Relaxed structures: P21/c HfO2(11-1) on P4/ncc Sr3SiO5(101)

2 cells of HfO2(11-1) on 1 of Sr3SiO5(101), with [101] along [010]; the film is strained by +3.2% and −1.8% in the plane and −0.3% along its normal. The learned potential PET-MAD placed the film on the substrate, for up to three pairs of terminations. DFT then relaxed up to 6 Å on each side of the interface, with the rest of the substrate held and the rest of the film rigid, and the same atoms of each slab alone.

The interface (48 Hf, 166 O, 14 Si and 42 Sr atoms), relaxed in r2SCAN+rVV10:
270
Lattice="6.9025 0 0 0 12.8065 0 0 0 51.84" pbc="T T F"
O 0.039 10.204 6.714
O 4.913 7.38 6.798
O 1.435 1.945 6.906
Sr 4.877 10.963 7.198
Sr 1.24 4.508 7.444
O 6.032 0.419 7.491
O 2.392 6.673 7.459
Sr 0.262 8.153 7.567
O 6.032 3.084 7.706
Si 3.61 7.797 7.67
O 3.035 9.324 7.68
Si 0.074 1.722 7.778
Sr 3.732 1.694 7.914
Sr 1.332 11.625 7.872
Sr 4.837 5.219 8.178
O 3.433 12.399 8.881
O 2.819 3.827 9.124
O 0.006 5.536 9.235
O 4.115 7.47 9.214
O 0.599 1.483 9.324
O 5.654 10.284 9.515
Sr 2.15 6.468 10.239
O 0.731 8.526 10.182
Sr 5.641 12.787 10.235
Sr 3.366 9.832 10.396
O 4.463 2.217 10.453
O 0.984 11.162 10.528
Si 3.455 3.498 10.611
Si 6.835 9.906 10.566
Sr 6.849 3.432 10.71
Sr 2.138 0.495 10.974
O 4.251 4.858 11.015
Sr 5.6 7.003 11.014
O 2.375 3.058 11.759
O 3.451 7.875 11.914
O 6.178 9.651 12.055
O 4.176 12.027 12.077
O 0 0.997 12.218
O 1.076 5.813 12.373
Sr 4.731 1.924 13.144
O 6.178 3.948 13.149
Sr 1.28 8.327 13.144
O 2.375 10.541 13.445
Si 0 5.366 13.519
Sr 3.451 5.429 13.479
Si 3.451 11.769 13.519
O 5.826 6.595 13.594
Sr 0 11.706 13.56
O 2.726 0.381 13.89
Sr 1.28 2.405 13.895
Sr 4.731 8.808 13.895
O 4.527 11.322 14.666
O 3.451 3.332 14.821
O 0.725 5.108 14.962
O 2.726 7.484 14.984
O 0 9.26 15.125
O 5.826 1.27 15.28
Sr 5.623 3.784 16.051
Sr 2.172 10.187 16.051
O 0.725 12.211 16.056
Si 0 0.823 16.426
Sr 3.451 0.886 16.386
O 4.527 5.997 16.352
Si 3.451 7.226 16.426
O 1.076 2.051 16.501
Sr 0 7.163 16.467
Sr 2.172 4.265 16.802
O 4.176 8.644 16.797
Sr 5.623 10.668 16.802
O 2.375 6.779 17.573
O 3.451 11.595 17.728
O 6.178 0.565 17.869
O 4.176 2.941 17.891
O 0 4.717 18.032
O 1.076 9.534 18.187
Sr 4.731 5.644 18.958
O 6.178 7.668 18.963
Sr 1.28 12.048 18.958
O 2.375 1.454 19.259
Si 3.451 2.683 19.333
Si 0 9.086 19.333
Sr 3.451 9.15 19.293
Sr 0 2.62 19.374
O 5.826 10.315 19.408
O 2.726 4.101 19.704
Sr 1.28 6.125 19.709
Sr 4.731 12.528 19.709
O 4.527 2.236 20.48
O 3.451 7.052 20.635
O 0.725 8.828 20.776
O 2.726 11.204 20.798
O 0.006 0.221 20.915
O 5.701 4.96 21.288
Sr 2.167 1.102 21.862
O 0.757 3.2 21.858
Sr 5.627 7.527 21.909
Sr 3.326 4.639 22.201
O 4.467 9.709 22.247
Si 3.439 10.979 22.247
Si 0.006 4.576 22.321
O 1.008 5.868 22.276
Sr 6.84 10.883 22.258
O 4.203 12.398 22.528
Sr 5.678 1.578 22.576
Sr 2.213 8.076 22.593
O 2.279 10.635 23.325
O 3.474 2.463 23.557
O 0.056 8.504 23.803
O 6.391 4.279 23.86
O 4.252 6.856 23.858
O 0.968 0.658 23.989
O 6.172 11.506 24.607
O 2.477 5.109 24.74
Sr 1.394 2.906 24.927
Sr 3.533 0.125 25.039
Sr 4.895 9.287 25.027
Si 0.018 0.016 25.167
Si 3.4 6.378 25.169
Sr 0.176 6.519 25.163
Sr 4.636 3.523 25.363
Sr 1.332 9.992 25.452
O 5.936 1.292 25.57
O 2.541 7.704 25.624
O 3.58 10.925 26.079
O 4.442 5.868 26.325
O 0.97 12.375 26.41
O 3.576 1.837 26.866
O 0.134 8.202 26.921
O 0.807 2.67 27.363
O 4.2 8.851 27.532
O 1.912 5.848 27.568
O 5.479 12.33 27.712
Hf 5.686 1.556 27.843
O 5.44 3.694 27.758
Hf 2.204 7.969 27.884
O 1.863 10.029 27.947
Hf 3.944 10.918 28.039
Hf 0.521 4.509 28.305
Hf 4.05 5.189 28.35
Hf 0.603 11.629 28.391
Hf 2.388 1.661 28.498
O 6.034 6.016 28.472
Hf 5.819 8.06 28.537
O 2.6 12.453 28.52
O 6.054 10.175 28.899
O 2.593 3.804 28.951
O 0.359 0.833 29.083
O 3.724 7.055 29.128
O 4.39 1.612 29.409
O 0.929 7.884 29.457
O 3.791 10.478 30.128
O 0.358 4.071 30.183
O 4.383 4.879 30.496
O 0.893 11.344 30.503
O 2.171 1.82 30.695
O 5.583 8.207 30.687
Hf 5.756 10.366 31.01
Hf 2.375 3.948 31.076
O 5.564 12.389 31.144
O 2.116 5.949 31.203
Hf 0.628 0.496 31.298
Hf 4.06 6.879 31.292
Hf 4.207 1.085 31.404
Hf 0.751 7.498 31.437
O 6.138 1.983 31.575
O 2.689 8.372 31.577
Hf 5.906 3.985 31.727
Hf 2.482 10.393 31.665
O 6.145 6.123 32.048
O 2.698 12.538 32.044
O 3.919 3.069 32.222
O 0.453 9.474 32.182
O 1.011 3.804 32.59
O 4.462 10.207 32.59
O 0.48 0.095 33.275
O 3.931 6.498 33.275
O 4.47 0.848 33.654
O 1.019 7.251 33.654
O 5.692 4.17 33.816
O 2.241 10.574 33.816
Hf 5.902 6.317 34.171
Hf 2.45 12.72 34.171
O 2.232 1.918 34.337
O 5.683 8.321 34.337
Hf 4.172 2.813 34.419
Hf 0.721 9.216 34.419
Hf 0.855 3.442 34.572
Hf 4.306 9.846 34.572
O 2.797 4.337 34.657
O 6.249 10.74 34.657
Hf 2.576 6.339 34.82
Hf 6.028 12.743 34.82
O 6.239 2.084 35.175
O 2.788 8.487 35.175
O 0.558 5.409 35.337
O 4.01 11.812 35.337
O 4.549 6.163 35.718
O 1.098 12.566 35.718
O 4.018 2.454 36.403
O 0.567 8.857 36.403
O 1.106 3.207 36.781
O 4.557 9.611 36.781
O 5.779 0.126 36.944
O 2.328 6.529 36.944
Hf 5.989 2.273 37.299
Hf 2.538 8.676 37.299
O 5.77 4.277 37.465
Hf 0.808 5.172 37.547
O 2.319 10.68 37.465
Hf 4.26 11.575 37.547
Hf 4.393 5.801 37.7
Hf 0.942 12.205 37.7
O 2.885 0.293 37.785
O 6.336 6.696 37.785
Hf 2.664 2.295 37.948
Hf 6.115 8.698 37.948
O 2.875 4.443 38.302
O 6.326 10.846 38.302
O 0.646 1.364 38.465
O 4.097 7.768 38.465
O 4.636 2.119 38.846
O 1.185 8.522 38.846
O 0.654 4.813 39.531
O 4.105 11.216 39.531
O 4.644 5.566 39.909
O 1.193 11.97 39.909
O 2.422 2.497 40.065
O 5.873 8.9 40.065
Hf 2.632 4.63 40.419
Hf 6.083 11.033 40.419
O 5.868 0.216 40.625
O 2.416 6.619 40.625
Hf 0.907 1.152 40.676
Hf 4.358 7.555 40.676
Hf 4.479 1.722 40.849
Hf 1.028 8.125 40.849
O 6.413 2.665 40.88
O 2.962 9.069 40.88
Hf 6.21 4.684 41.073
Hf 2.758 11.087 41.073
O 2.952 0.407 41.444
O 6.404 6.811 41.444
O 4.188 3.731 41.628
O 0.736 10.135 41.628
O 1.298 4.376 41.998
O 4.749 10.78 41.998
O 0.763 0.879 42.667
O 4.214 7.282 42.667
O 4.731 1.55 42.997
O 1.28 7.953 42.997
O 5.971 4.896 43.165
O 2.52 11.299 43.165
Hf 2.714 0.587 43.738
Hf 4.526 3.482 43.693
Hf 6.165 6.99 43.738
Hf 1.074 9.885 43.693
Hf 1.131 4.151 43.954
Hf 4.582 10.554 43.954
O 2.613 2.613 44.107
O 3.126 4.981 44.059
O 6.064 9.016 44.107
O 6.577 11.384 44.059
Hf 6.442 0.641 44.225
Hf 2.991 7.044 44.225
O 6.377 2.817 44.6
O 2.925 9.22 44.6
O 0.922 6.054 44.677
O 4.373 12.457 44.677
O 1.289 0.446 45.12
O 4.741 6.849 45.12

The strained slab of P21/c HfO2(11-1) alone (48 Hf and 96 O atoms), relaxed in r2SCAN+rVV10:
144
Lattice="6.9025 0 0 0 12.8065 0 0 0 32" pbc="T T F"
O 3.823 1.766 6.949
O 0.371 8.169 6.949
O 0.742 2.57 7.386
O 4.193 8.974 7.386
O 2.185 5.823 7.472
O 5.636 12.226 7.472
Hf 5.586 1.587 7.838
Hf 2.135 7.991 7.838
O 5.438 3.661 7.977
O 5.963 6.023 8.016
O 1.987 10.064 7.976
O 2.512 12.426 8.016
Hf 0.53 4.479 8.108
Hf 3.981 10.882 8.107
Hf 2.414 1.65 8.328
Hf 5.865 8.053 8.328
Hf 4.044 5.149 8.374
Hf 0.593 11.553 8.374
O 2.582 3.745 8.897
O 6.034 10.148 8.897
O 0.371 0.685 9.071
O 3.823 7.088 9.071
O 4.366 1.393 9.408
O 0.915 7.797 9.408
O 0.355 4.234 10.063
O 3.806 10.637 10.063
O 4.373 4.896 10.429
O 0.922 11.299 10.429
O 2.164 1.817 10.626
O 5.615 8.22 10.626
Hf 2.349 3.946 10.99
Hf 5.801 10.35 10.99
Hf 0.631 0.506 11.21
O 2.141 5.963 11.168
Hf 4.082 6.91 11.21
O 5.593 12.366 11.169
Hf 4.205 1.076 11.389
Hf 0.754 7.479 11.389
O 6.153 2.005 11.461
O 2.701 8.409 11.461
Hf 5.928 3.996 11.642
Hf 2.477 10.399 11.642
O 6.142 6.129 11.992
O 2.691 12.532 11.992
O 3.926 3.078 12.146
O 0.475 9.481 12.146
O 1.007 3.812 12.53
O 4.458 10.216 12.53
O 0.476 0.103 13.215
O 3.927 6.506 13.215
O 4.466 0.856 13.594
O 1.015 7.26 13.594
O 5.688 4.179 13.757
O 2.237 10.582 13.757
Hf 5.898 6.325 14.111
Hf 2.447 12.729 14.111
O 2.228 1.926 14.277
O 5.679 8.329 14.277
Hf 4.168 2.821 14.36
Hf 0.717 9.224 14.36
Hf 0.851 3.451 14.513
Hf 4.302 9.854 14.513
O 2.794 4.345 14.598
O 6.245 10.749 14.598
Hf 2.573 6.348 14.76
Hf 6.024 12.751 14.76
O 6.235 2.092 15.115
O 2.784 8.495 15.115
O 0.555 5.417 15.278
O 4.006 11.82 15.278
O 4.545 6.171 15.658
O 1.094 12.575 15.658
O 4.014 2.462 16.343
O 0.563 8.865 16.343
O 1.102 3.216 16.722
O 4.553 9.619 16.722
O 5.776 0.134 16.884
O 2.324 6.538 16.884
Hf 5.985 2.281 17.239
Hf 2.534 8.684 17.239
O 5.766 4.285 17.405
O 2.315 10.688 17.405
Hf 0.804 5.18 17.488
Hf 4.256 11.584 17.488
Hf 4.389 5.81 17.64
Hf 0.938 12.213 17.64
O 2.881 0.301 17.725
O 6.332 6.704 17.725
Hf 2.66 2.303 17.888
Hf 6.111 8.707 17.888
O 2.871 4.451 18.243
O 6.322 10.854 18.243
O 0.642 1.373 18.406
O 4.093 7.776 18.406
O 4.633 2.127 18.786
O 1.181 8.531 18.786
O 0.65 4.821 19.471
O 4.101 11.224 19.471
O 4.641 5.574 19.849
O 1.189 11.978 19.849
O 2.418 2.505 20.005
O 5.869 8.908 20.005
Hf 2.628 4.638 20.359
Hf 6.08 11.041 20.359
O 5.864 0.224 20.566
Hf 0.903 1.16 20.616
O 2.413 6.627 20.566
Hf 4.354 7.563 20.616
Hf 4.475 1.73 20.79
O 6.409 2.674 20.82
Hf 1.024 8.133 20.79
O 2.958 9.077 20.82
Hf 6.206 4.692 21.013
Hf 2.755 11.095 21.013
O 2.949 0.416 21.384
O 6.4 6.819 21.384
O 4.184 3.74 21.568
O 0.733 10.143 21.568
O 1.294 4.385 21.938
O 4.745 10.788 21.938
O 0.759 0.887 22.607
O 4.211 7.29 22.607
O 4.727 1.558 22.937
O 1.276 7.961 22.937
O 5.967 4.904 23.105
O 2.516 11.307 23.105
Hf 4.522 3.49 23.633
Hf 1.07 9.893 23.633
Hf 2.71 0.595 23.678
Hf 6.161 6.998 23.678
Hf 1.127 4.159 23.895
Hf 4.578 10.563 23.895
O 2.609 2.621 24.047
O 3.122 4.989 24
O 6.06 9.025 24.047
O 6.574 11.392 24
Hf 6.439 0.649 24.166
Hf 2.987 7.053 24.166
O 6.373 2.825 24.54
O 2.922 9.228 24.54
O 0.918 6.062 24.617
O 4.369 12.466 24.617
O 1.286 0.454 25.06
O 4.737 6.857 25.06

The interface (48 Hf, 166 O, 14 Si and 42 Sr atoms), relaxed in r2SCAN+rVV10:
270
Lattice="6.9025 0 0 0 12.8065 0 0 0 51.84" pbc="T T F"
O 3.534 3.871 6.642
O 4.79 8.494 6.882
O 1.488 1.2 7.014
Sr 1.462 4.569 7.168
O 2.409 6.963 7.473
Sr 4.686 11.008 7.515
O 5.939 0.323 7.634
Sr 3.76 1.854 7.712
Si 3.482 8.158 7.805
Si 0.165 1.524 7.877
O 6.424 3.02 7.858
Sr 4.738 5.146 8.049
O 2.616 9.567 8.012
Sr 0.108 8.036 8.072
Sr 1.379 11.719 8.282
O 6.867 5.875 9.114
O 3.454 12.253 9.119
O 4.155 7.676 9.238
O 0.629 1.247 9.447
O 2.54 3.96 9.367
O 5.985 10.261 9.434
Sr 2.205 6.45 10.3
Sr 5.593 0.062 10.353
O 4.439 2.294 10.432
O 0.827 8.516 10.438
Sr 0.039 3.459 10.566
Si 3.406 3.544 10.684
Si 0.044 9.915 10.73
Sr 3.406 9.89 10.665
O 1.066 11.172 10.815
Sr 2.171 0.564 11.145
O 4.243 4.891 11.087
Sr 5.581 6.952 11.092
O 2.375 3.058 11.857
O 3.451 7.875 12.012
O 6.178 9.651 12.153
O 4.176 12.027 12.174
O 0 0.997 12.315
O 1.076 5.813 12.47
Sr 4.731 1.924 13.241
O 6.178 3.948 13.247
Sr 1.28 8.327 13.241
O 2.375 10.541 13.543
Si 0 5.366 13.617
Sr 3.451 5.429 13.576
Si 3.451 11.769 13.617
O 5.826 6.595 13.691
Sr 0 11.706 13.658
O 2.726 0.381 13.987
Sr 1.28 2.405 13.993
Sr 4.731 8.808 13.993
O 4.527 11.322 14.764
O 3.451 3.332 14.919
O 0.725 5.108 15.06
O 2.726 7.484 15.082
O 0 9.26 15.223
O 5.826 1.27 15.377
Sr 5.623 3.784 16.148
Sr 2.172 10.187 16.148
O 0.725 12.211 16.154
O 4.527 5.997 16.45
Si 0 0.823 16.524
Sr 3.451 0.886 16.483
Si 3.451 7.226 16.524
O 1.076 2.051 16.598
Sr 0 7.163 16.565
Sr 2.172 4.265 16.9
O 4.176 8.644 16.894
Sr 5.623 10.668 16.9
O 2.375 6.779 17.671
O 3.451 11.595 17.826
O 6.178 0.565 17.967
O 4.176 2.941 17.988
O 0 4.717 18.13
O 1.076 9.534 18.285
Sr 4.731 5.644 19.055
O 6.178 7.668 19.061
Sr 1.28 12.048 19.055
O 2.375 1.454 19.357
Si 3.451 2.683 19.431
Si 0 9.086 19.431
Sr 3.451 9.15 19.391
Sr 0 2.62 19.472
O 5.826 10.315 19.506
O 2.726 4.101 19.801
Sr 1.28 6.125 19.807
Sr 4.731 12.528 19.807
O 4.527 2.236 20.578
O 3.451 7.052 20.733
O 0.725 8.828 20.874
O 2.726 11.204 20.895
O 0.025 0.211 20.995
O 5.968 4.959 20.997
Sr 5.639 7.478 21.915
Sr 2.171 1.063 21.962
O 0.882 3.191 21.993
O 4.482 9.655 22.222
Sr 3.434 4.46 22.348
Si 6.897 4.536 22.27
Sr 6.812 10.9 22.319
Si 3.508 10.955 22.319
O 0.941 5.859 22.503
O 4.31 12.352 22.548
Sr 5.71 1.595 22.688
Sr 2.219 8.002 22.651
O 5.897 4.18 23.494
O 2.551 10.626 23.621
O 3.494 2.205 23.762
O 6.89 8.641 23.783
O 0.878 0.493 24.042
O 4.336 6.925 23.971
O 2.676 5.013 24.718
O 5.968 11.441 24.763
Sr 4.817 9.216 24.912
Sr 3.563 0.111 25.105
Sr 0.119 6.423 25.088
Sr 1.445 2.836 25.167
Si 3.445 6.339 25.227
Si 6.851 12.722 25.259
Sr 4.787 3.537 25.529
Sr 1.151 9.835 25.464
O 2.495 7.639 25.628
O 5.924 1.206 25.695
O 0.104 4.443 26.192
O 0.956 12.185 26.43
O 4.418 5.916 26.464
O 3.508 1.721 26.946
O 0.144 8.117 26.964
O 4.254 9 27.41
O 0.704 2.36 27.611
O 5.335 12.165 27.641
O 2.016 5.84 27.778
O 1.97 10.012 27.838
Hf 2.206 7.875 27.917
Hf 5.624 1.473 27.95
O 5.27 3.536 28.016
Hf 0.467 4.438 28.134
Hf 3.951 10.826 28.372
Hf 0.576 11.506 28.437
Hf 4.026 5.143 28.459
Hf 2.332 1.567 28.599
O 6.02 5.961 28.612
Hf 5.816 7.98 28.565
O 2.556 12.333 28.568
O 2.565 3.687 28.969
O 6.022 10.117 29.024
O 0.237 0.567 29.203
O 3.787 7.157 29.153
O 4.343 1.398 29.515
O 0.917 7.929 29.491
O 0.307 3.979 30.209
O 3.782 10.378 30.251
O 4.311 4.851 30.572
O 0.9 11.196 30.577
O 2.101 1.715 30.756
O 5.596 8.134 30.767
Hf 2.275 3.872 31.082
Hf 5.796 10.261 31.148
O 2.083 5.897 31.213
O 5.534 12.264 31.269
Hf 0.578 0.39 31.365
Hf 4.05 6.812 31.367
Hf 4.169 1.005 31.502
Hf 0.726 7.4 31.478
O 6.106 1.879 31.648
Hf 5.899 3.901 31.74
O 2.658 8.296 31.654
Hf 2.428 10.298 31.797
O 6.117 6.045 32.117
O 2.665 12.438 32.121
O 3.872 2.981 32.253
O 0.438 9.383 32.295
O 0.98 3.715 32.662
O 4.431 10.118 32.662
O 0.449 0.005 33.347
O 3.9 6.409 33.347
O 4.439 0.759 33.725
O 0.988 7.162 33.725
O 5.662 4.081 33.888
O 2.211 10.484 33.888
Hf 5.871 6.228 34.243
Hf 2.42 12.631 34.243
O 2.201 1.829 34.409
O 5.652 8.232 34.409
Hf 4.142 2.724 34.491
Hf 0.691 9.127 34.491
Hf 0.824 3.353 34.644
Hf 4.276 9.756 34.644
O 2.767 4.248 34.729
O 6.218 10.651 34.729
Hf 2.546 6.25 34.892
Hf 5.997 12.653 34.892
O 6.209 1.994 35.247
O 2.757 8.398 35.247
O 0.528 5.319 35.409
O 3.979 11.723 35.409
O 4.519 6.074 35.79
O 1.067 12.477 35.79
O 3.988 2.364 36.475
O 0.536 8.768 36.475
O 1.075 3.118 36.853
O 4.527 9.521 36.853
O 5.749 0.037 37.016
O 2.298 6.44 37.016
Hf 5.958 2.183 37.371
Hf 2.507 8.587 37.371
O 5.739 4.188 37.537
O 2.288 10.591 37.537
Hf 0.778 5.083 37.619
Hf 4.229 11.486 37.619
Hf 4.363 5.712 37.772
Hf 0.911 12.115 37.772
O 2.854 0.203 37.857
O 6.305 6.607 37.857
Hf 2.633 2.206 38.02
Hf 6.085 8.609 38.02
O 2.845 4.353 38.374
O 6.296 10.757 38.374
O 0.615 1.275 38.537
O 4.066 7.678 38.537
O 4.606 2.03 38.918
O 1.155 8.433 38.918
O 0.624 4.723 39.602
O 4.075 11.127 39.602
O 4.614 5.477 39.981
O 1.163 11.88 39.981
O 2.391 2.407 40.136
O 5.843 8.81 40.136
Hf 2.602 4.54 40.49
Hf 6.053 10.944 40.49
O 5.837 0.126 40.697
Hf 0.876 1.062 40.748
O 2.386 6.53 40.697
Hf 4.327 7.465 40.748
Hf 4.449 1.632 40.921
Hf 0.997 8.036 40.921
O 6.382 2.576 40.951
O 2.931 8.979 40.951
Hf 6.179 4.594 41.145
Hf 2.728 10.998 41.145
O 2.922 0.318 41.516
O 6.373 6.721 41.516
O 4.157 3.642 41.7
O 0.706 10.045 41.7
O 1.267 4.287 42.069
O 4.718 10.69 42.069
O 0.733 0.789 42.739
O 4.184 7.193 42.739
O 4.7 1.46 43.069
O 1.249 7.863 43.069
O 5.941 4.806 43.237
O 2.489 11.21 43.237
Hf 2.683 0.498 43.81
Hf 4.495 3.392 43.765
Hf 6.135 6.901 43.81
Hf 1.044 9.796 43.765
Hf 1.1 4.062 44.026
Hf 4.551 10.465 44.026
O 3.096 4.891 44.131
O 6.547 11.294 44.131
O 2.582 2.524 44.179
O 6.034 8.927 44.179
Hf 6.412 0.552 44.297
Hf 2.961 6.955 44.297
O 6.346 2.727 44.672
O 0.891 5.965 44.749
O 2.895 9.13 44.672
O 4.343 12.368 44.749
O 1.259 0.356 45.191
O 4.71 6.76 45.191
